Relaxed point defects in AlCsTe2 (I-42d)

Each is one defect in a periodic cell, named by the atoms that it adds and removes. Nearby atoms may have rearranged, and its site needn't be the most stable one. Unless it was free, the lattice is the bulk crystal's, which may come from another functional.

Al in place of one Te atom (Al13Cs12Te23, charge -2, atomic moments summing to 0.2 μB), relaxed in r2SCAN+rVV10:
48
Lattice="-8.2344 0 9.1491 -8.2344 0 -9.149 -4.1172 -12.3516 -4.5745" pbc="T T T"
Al -12.232 -12.291 -13.426
Te -10.253 -6.92 -10.313
Cs -12.375 -12.284 -9.255
Te -9.444 -2.256 -8.214
Te -9.445 -10.236 -8.05
Cs -12.389 -8.209 -6.999
Al -8.259 -12.258 -6.869
Al -8.315 -4.182 -6.905
Te -14.405 -11.174 -5.764
Te -6.263 -2.913 -5.827
Te -6.187 -11.265 -5.642
Te -10.32 -5.361 -5.644
Al -12.361 -12.339 -4.603
Cs -16.487 -8.189 -4.564
Al -12.378 -4.124 -4.578
Al -4.243 -4.043 -4.578
Cs -8.149 -8.26 -4.523
Te -11.174 -2.04 -3.512
Te -11.163 -10.301 -3.427
Te -13.55 -6.152 -3.372
Al -19.139 -10.327 -3.282
Te -5.338 -5.999 -3.282
Al -3.963 -8.245 -2.565
Cs -16.512 -4.035 -2.368
Al -12.371 -8.252 -2.275
Cs -8.341 -4.118 -2.254
Al -12.378 -0.057 -2.244
Te -6.172 -9.303 -1.246
Te -6.242 -1.148 -1.248
Te -14.429 -9.411 -1.142
Te -10.341 -7.096 -1.091
Te -14.384 -1.24 -1.121
Al -8.249 -8.322 -0.015
Al -16.504 -8.177 -0.049
Cs -4.24 -4.122 -0.025
Cs -12.408 -4.164 0.062
Te -9.414 -2.062 1.123
Te -9.431 -10.334 1.199
Te -7.139 -6.199 1.156
Te -15.269 -6.28 1.293
Al -8.287 -4.136 2.287
Cs -12.302 -0.069 2.318
Cs -4.012 -0.001 2.256
Cs -12.36 -8.331 2.477
Te -10.378 -5.24 3.443
Te -6.185 -2.943 3.368
Cs -8.25 -0.006 4.681
Te -11.257 -2.002 5.678

Al in place of one Cs atom (Al13Cs11Te24, charge +2), loosely relaxed in r2SCAN+rVV10:
48
Lattice="-8.2344 0 9.1491 -8.2344 0 -9.149 -4.1172 -12.3516 -4.5745" pbc="T T T"
Te -10.182 -7.051 -10.295
Te -13.994 -9.789 -9.746
Al -8.269 -0.074 -9.151
Te -9.334 -10.172 -8.278
Al -13.523 -11.89 -7.96
Te -9.455 -2.083 -8.018
Al -8.235 -12.215 -7.15
Al -8.162 -4.074 -6.944
Al -16.706 -12.336 -6.844
Cs -12.16 -8.209 -6.69
Te -6.205 -11.235 -5.804
Te -14.642 -11.044 -5.677
Te -10.182 -5.245 -5.738
Te -6.201 -2.988 -5.642
Cs -8.204 -8.241 -4.799
Al -12.483 -12.32 -4.699
Al -12.258 -4.134 -4.722
Al -4.241 -4.273 -4.491
Cs -16.408 -8.031 -4.424
Te -11.104 -10.405 -3.59
Te -19.336 -10.333 -3.622
Te -11.078 -1.685 -3.596
Te -13.299 -6.057 -3.294
Te -5.316 -6.419 -3.249
Te -3.192 -2.211 -3.147
Cs -8.126 -12.224 -2.364
Al -12.14 -8.29 -2.35
Cs -16.435 -4.123 -2.362
Te -7.171 -0.596 -2.383
Cs -8.245 -4.126 -2.306
Al -3.89 -8.421 -2.204
Te -14.245 -9.414 -1.279
Te -9.95 -7.243 -1.331
Te -14.412 -1.325 -1.069
Al -16.242 -8.148 -0.111
Cs -12.113 -4.226 0.014
Cs -4.224 -4.124 0.016
Al -8.117 -8.413 0.156
Te -9.572 -10.364 1.057
Te -15.159 -6.11 1.097
Te -9.31 -2.052 1.133
Te -7.007 -6.315 1.301
Cs -12.331 -8.218 2.298
Al -8.189 -4.159 2.311
Cs -12.402 -0.102 2.331
Te -6.063 -2.905 3.338
Te -10.305 -5.249 3.474
Cs -8.39 -0.179 4.588

Al in place of one Cs atom (Al13Cs11Te24, charge +3, atomic moments summing to 0.6 μB), relaxed in r2SCAN+rVV10:
48
Lattice="-8.2344 0 9.1491 -8.2344 0 -9.149 -4.1172 -12.3516 -4.5745" pbc="T T T"
Te -10.256 -7.108 -10.132
Te -9.258 -10.438 -8.22
Al -13.806 -11.746 -8.07
Te -9.433 -2.099 -8.017
Al -7.706 -12.198 -7.173
Al -16.757 -12.337 -6.874
Al -8.17 -4.071 -6.88
Cs -12.143 -8.263 -6.756
Te -5.924 -11.11 -5.744
Te -14.781 -10.962 -5.681
Te -10.166 -5.283 -5.678
Te -6.204 -2.96 -5.575
Al -12.571 -12.222 -4.832
Cs -8.195 -8.294 -4.698
Al -12.288 -4.211 -4.723
Al -4.222 -4.272 -4.525
Cs -16.498 -7.981 -4.365
Te -11.125 -1.669 -3.651
Te -11.199 -10.395 -3.573
Te -19.243 -10.389 -3.471
Te -5.249 -6.424 -3.283
Te -13.38 -6.099 -3.291
Te -3.114 -2.28 -3.075
Te -7.347 -0.269 -2.674
Cs -8.156 -12.247 -2.388
Cs -8.168 -4.063 -2.393
Al -12.214 -8.277 -2.31
Al -3.901 -8.449 -2.19
Cs -16.461 -4.192 -2.236
Te -10.029 -7.188 -1.327
Te -14.347 -9.447 -1.226
Te -14.386 -1.373 -1.06
Te -5.909 -9.704 -0.698
Al -16.289 -8.135 -0.034
Cs -12.191 -4.25 0.042
Al -8.205 -8.372 0.141
Cs -4.183 -4.181 0.059
Al -16.368 -0.108 0.084
Te -9.241 -2.087 0.91
Te -9.617 -10.39 0.98
Te -15.181 -6.166 1.222
Te -7.012 -6.342 1.313
Al -8.144 -4.136 2.243
Cs -12.206 -8.153 2.339
Cs -12.333 -0.2 2.286
Te -6.044 -2.927 3.337
Te -10.263 -5.162 3.453
Cs -8.326 -0.21 4.493

Al in place of one Cs atom (Al13Cs11Te24, charge +1, atomic moments summing to 0.5 μB), loosely relaxed in r2SCAN+rVV10:
48
Lattice="-8.2344 0 9.1491 -8.2344 0 -9.149 -4.1172 -12.3516 -4.5745" pbc="T T T"
Te -10.229 -7.011 -10.37
Te -9.438 -10.245 -8.22
Te -9.42 -2.125 -8.137
Al -13.073 -12.107 -8.024
Al -8.352 -12.318 -7.056
Al -16.573 -12.339 -6.862
Al -8.18 -4.093 -6.944
Cs -12.212 -8.159 -6.749
Te -6.299 -11.236 -5.775
Te -14.412 -11.141 -5.778
Te -10.25 -5.251 -5.809
Te -6.247 -2.954 -5.625
Cs -8.238 -8.226 -4.744
Al -12.251 -4.076 -4.662
Al -4.202 -4.21 -4.559
Cs -16.401 -8.129 -4.523
Te -19.41 -10.282 -3.647
Te -11.086 -10.366 -3.474
Te -11.037 -1.848 -3.513
Te -5.305 -6.33 -3.369
Te -3.056 -2.139 -3.356
Te -13.355 -6.077 -3.332
Cs -8.292 -4.249 -2.399
Al -12.233 -8.265 -2.31
Cs -16.443 -4.113 -2.334
Cs -8.033 -12.261 -2.238
Al -4.004 -8.354 -2.24
Te -6.761 -0.956 -1.898
Te -14.361 -9.404 -1.27
Te -10.099 -7.17 -1.224
Te -14.384 -1.243 -1.105
Te -5.84 -9.616 -0.734
Al -16.397 -8.184 -0.092
Cs -4.239 -4.054 -0.132
Al -0.056 -0.033 -0.055
Cs -12.23 -4.189 0.039
Al -8.263 -0.015 0.045
Al -8.088 -8.328 0.056
Te -9.435 -10.316 1.103
Te -15.219 -6.178 1.126
Te -7.015 -6.216 1.226
Te -9.406 -2.026 1.245
Cs -12.362 -8.272 2.289
Al -8.207 -4.128 2.326
Cs -12.524 -0.028 2.354
Te -10.304 -5.29 3.44
Te -6.084 -2.885 3.362
Cs -8.317 -0.053 4.602
